Relaxed surfaces of Zn5Te5In4As4 (Imm2)

Miller indices refer to the conventional cell with roughly a = 4.3 Å, b = 38.7 Å, c = 6.1 Å. A slab's termination, or an adsorbate's site, needn't be the most stable one. Unless it was free, the lattice is the bulk crystal's, which may come from another functional.

A (010) slab (4 As, 4 In, 5 Te and 5 Zn atoms), relaxed in r2SCAN+rVV10 with the first 10 atoms held:
18
Lattice="4.3001 0 0 0 6.0833 0 0 0 31.5829" pbc="T T F"
As 0 1.465 11.544
In 2.15 2.987 11.459
As 2.15 4.507 13.619
In 0 6.029 13.704
In 2.15 2.91 15.696
As 0 1.423 15.875
Zn 0 0.073 17.881
Te 2.15 4.608 17.993
Te 0 1.53 20.095
Zn 2.15 3.046 20.12
Te 0 1.434 7.004
Zn 2.15 2.689 7.755
As 2.15 4.493 9.304
In 0 5.989 9.411
Te 2.15 4.617 22.233
Zn 0 0.076 22.328
Zn 2.15 2.629 23.871
Te 0 1.411 24.589

A (100) slab (20 As, 20 In, 25 Te and 25 Zn atoms), relaxed in r2SCAN+rVV10:
90
Lattice="6.0833 0 0 0 38.6906 0 0 0 22.9402" pbc="T T F"
As 1.578 6.38 6.892
As 1.574 10.671 6.902
As 1.574 28.02 6.902
As 1.578 32.311 6.892
Te 1.548 2.17 6.978
Te 1.54 15.039 6.993
Te 1.554 19.345 6.982
Te 1.54 23.652 6.993
Te 1.548 36.52 6.978
Zn 0.404 4.424 7.622
In 0.279 8.485 7.614
In 0.279 30.205 7.614
Zn 0.404 34.266 7.622
Zn 0.346 0 7.676
In 0.181 12.659 7.711
Zn 0.332 17.2 7.713
Zn 0.332 21.49 7.713
In 0.181 26.031 7.711
Zn 2.879 2.127 9.227
In 2.773 6.477 9.232
In 2.857 10.716 9.242
Zn 2.952 14.969 9.234
Zn 2.891 19.345 9.244
Zn 2.952 23.722 9.234
In 2.857 27.975 9.242
In 2.773 32.213 9.232
Zn 2.879 36.564 9.227
Te 4.445 0 9.328
Te 4.508 4.23 9.32
As 4.391 8.582 9.325
As 4.293 12.946 9.341
Te 4.421 17.184 9.335
Te 4.421 21.507 9.335
As 4.293 25.745 9.341
As 4.391 30.109 9.325
Te 4.508 34.461 9.32
Zn 5.977 0 11.47
Te 1.444 2.154 11.47
Zn 6.054 4.367 11.47
As 1.366 6.364 11.47
In 5.927 8.506 11.47
As 1.386 10.686 11.47
In 5.825 12.733 11.47
Te 1.455 15.061 11.47
Zn 5.966 17.191 11.47
Te 1.422 19.345 11.47
Zn 5.966 21.499 11.47
Te 1.455 23.63 11.47
In 5.825 25.957 11.47
As 1.386 28.004 11.47
In 5.927 30.184 11.47
As 1.366 32.327 11.47
Zn 6.054 34.323 11.47
Te 1.444 36.537 11.47
Te 4.445 0 13.612
Te 4.508 4.23 13.62
As 4.391 8.582 13.615
As 4.293 12.946 13.599
Te 4.421 17.184 13.605
Te 4.421 21.507 13.605
As 4.293 25.745 13.599
As 4.391 30.109 13.615
Te 4.508 34.461 13.62
Zn 2.879 2.127 13.713
In 2.773 6.477 13.709
In 2.857 10.716 13.699
Zn 2.952 14.969 13.706
Zn 2.891 19.345 13.697
Zn 2.952 23.722 13.706
In 2.857 27.975 13.699
In 2.773 32.213 13.709
Zn 2.879 36.564 13.713
In 0.181 12.659 15.229
Zn 0.332 17.2 15.228
Zn 0.332 21.49 15.228
In 0.181 26.031 15.229
Zn 0.346 0 15.264
Zn 0.404 4.424 15.318
In 0.279 8.485 15.326
In 0.279 30.205 15.326
Zn 0.404 34.266 15.318
Te 1.54 15.039 15.947
Te 1.54 23.652 15.947
Te 1.548 2.17 15.962
As 1.578 6.38 16.048
As 1.574 10.671 16.038
Te 1.554 19.345 15.958
As 1.574 28.02 16.038
As 1.578 32.311 16.048
Te 1.548 36.52 15.962

A (010) slab (4 As, 4 In, 5 Te and 5 Zn atoms), relaxed in r2SCAN+rVV10 with the first 10 atoms held:
18
Lattice="4.3001 0 0 0 6.0833 0 0 0 31.5517" pbc="T T F"
As 2.15 4.465 11.415
In 0 5.951 11.594
In 2.15 2.987 13.586
As 0 1.465 13.672
As 2.15 4.507 15.747
In 0 6.029 15.832
In 2.15 2.91 17.824
As 0 1.423 18.003
Zn 0 0.073 20.009
Te 2.15 4.608 20.12
Te 2.15 4.438 7.018
Zn 0 5.668 7.706
Te 0 1.599 9.321
Zn 2.15 3.183 9.342
Te 0 1.575 22.19
Zn 2.15 3.108 22.332
Zn 0 5.675 23.833
Te 2.15 4.466 24.573

A (192) slab (20 As, 20 In, 25 Te and 25 Zn atoms), relaxed in r2SCAN+rVV10 with the first 18 atoms held:
90
Lattice="10.5343 0 0 -0.0035 22.3408 0 0 0 23.178" pbc="T T F"
As 4.33 9.911 11.515
In 6.943 17.337 11.471
Zn 0.001 0.014 11.63
Te 4.399 2.476 11.632
Zn 7.032 2.476 11.632
Te 0.881 4.971 11.63
Zn 3.512 4.951 11.614
Te 7.924 7.398 11.632
In 6.944 10.08 11.58
In 3.477 12.394 11.556
As 0.843 12.468 11.598
As 7.865 14.886 11.561
In 10.499 14.959 11.604
As 4.329 17.478 11.584
Zn 3.549 19.766 11.633
Te 7.901 22.331 11.621
Zn 0.04 7.483 11.707
Te 0.9 19.874 11.67
As 0.68 12.282 7.019
As 7.752 14.803 7.003
As 4.263 17.189 7.015
As 0.684 19.799 6.994
Te 4.329 2.375 7.149
Te 0.807 4.841 7.136
Te 7.809 7.374 7.142
Te 4.343 9.806 7.142
Te 7.872 22.23 7.145
In 10.24 14.609 7.737
In 3.14 19.435 7.677
Zn 10.263 7.065 7.837
In 3.139 12.255 7.795
In 6.767 17.105 7.756
Zn 10.377 21.881 7.81
Zn 6.794 2.098 7.859
Zn 3.269 4.608 7.86
Zn 6.844 9.659 7.876
In 10.456 18.641 9.221
In 7.047 13.699 9.315
Zn 3.53 1.287 9.403
Zn 0.04 3.743 9.398
Zn 7.051 6.228 9.38
As 7.854 11.191 9.384
In 10.471 11.323 9.392
As 0.869 16.187 9.442
In 3.514 16.245 9.383
As 7.844 18.756 9.446
Zn 7.095 21.076 9.367
Te 0.893 1.246 9.48
Te 7.929 3.742 9.497
Te 4.41 6.244 9.496
Te 0.933 8.649 9.486
Zn 3.606 8.78 9.481
As 4.399 13.746 9.473
Te 4.431 21.14 9.525
As 0.867 8.743 13.605
As 7.885 11.241 13.735
As 4.387 13.676 13.682
In 3.433 16.123 13.669
As 0.816 16.246 13.739
Te 4.415 21.116 13.748
Te 0.905 1.267 13.773
Zn 0.025 3.752 13.843
Te 7.92 3.778 13.766
Te 4.467 6.18 13.754
In 3.487 8.866 13.806
In 10.528 11.228 13.808
In 7.03 13.754 13.844
Te 7.929 18.643 13.815
Zn 3.551 1.269 13.856
Zn 0.055 18.551 13.851
Zn 7.06 21.15 13.857
Zn 7.139 6.33 13.998
Zn 6.794 2.134 15.399
Zn 3.275 4.6 15.404
In 10.16 7.333 15.358
In 6.74 9.601 15.407
In 3.221 12.123 15.414
In 10.235 14.576 15.408
Zn 6.882 16.866 15.425
Zn 3.271 19.498 15.395
Zn 10.291 21.959 15.396
Te 4.325 2.368 16.118
Te 0.811 4.88 16.108
As 4.244 9.828 16.14
As 0.728 12.28 16.129
As 7.752 14.773 16.149
Te 4.366 17.267 16.098
Te 0.809 19.722 16.102
Te 7.834 22.237 16.122
As 7.725 7.314 16.159

A (110) slab (12 As, 12 In, 15 Te and 15 Zn atoms), relaxed in r2SCAN+rVV10 with the first 20 atoms held:
54
Lattice="6.0833 0 0 -3.0417 19.4644 0 0 0 26.932" pbc="T T F"
In 2.91 6.28 11.214
As 4.507 8.345 11.444
In 2.987 10.492 11.682
As -1.618 12.65 11.922
Zn 3.115 14.643 12.144
Te -1.511 16.844 12.388
Zn 3.061 18.989 12.627
Te 1.53 1.671 12.865
Zn 0.073 3.871 13.11
As 1.423 5.865 13.331
In -0.055 8.023 13.571
As 1.465 10.17 13.81
In -0.132 12.234 14.039
Te 1.566 14.517 14.293
Zn 0.004 16.631 14.528
Te 1.54 18.752 14.764
Zn 3.046 1.408 14.999
Te 4.608 3.523 15.234
In 2.91 5.805 15.488
As 4.507 7.87 15.718
As -1.555 12.766 7.38
As 3.627 7.902 7.495
Te -1.449 17.138 7.941
In 3.197 10.547 7.985
Zn 3.473 14.745 8.291
Te 1.791 2.057 8.365
As 1.775 6.665 8.854
Zn -2.565 19.295 8.856
Zn 0.804 4.351 9.027
In -0.296 8.327 9.182
As 1.209 10.521 9.651
In -0.25 12.68 9.662
Te 1.511 14.916 10.027
Zn -0.059 17.056 10.152
Te 1.515 19.197 10.499
Zn 3.092 1.946 10.659
Te 4.782 4.093 10.789
In 2.848 9.9 16.072
As -1.723 12.118 16.169
Zn 3.062 14.149 16.499
Te -1.558 16.372 16.641
Zn 3.007 18.524 16.98
Te 1.52 1.205 17.117
Zn 0.144 3.444 17.474
As 1.546 5.439 17.693
In -0.009 7.586 17.833
In 0.226 11.733 17.81
Zn 0.441 16.255 18.256
As 1.573 9.626 18.434
Zn 3.534 1.087 18.725
Te 1.629 14.003 18.734
In 3.927 5.809 18.907
Te 1.667 18.298 19.226
Te 4.774 3.141 19.66
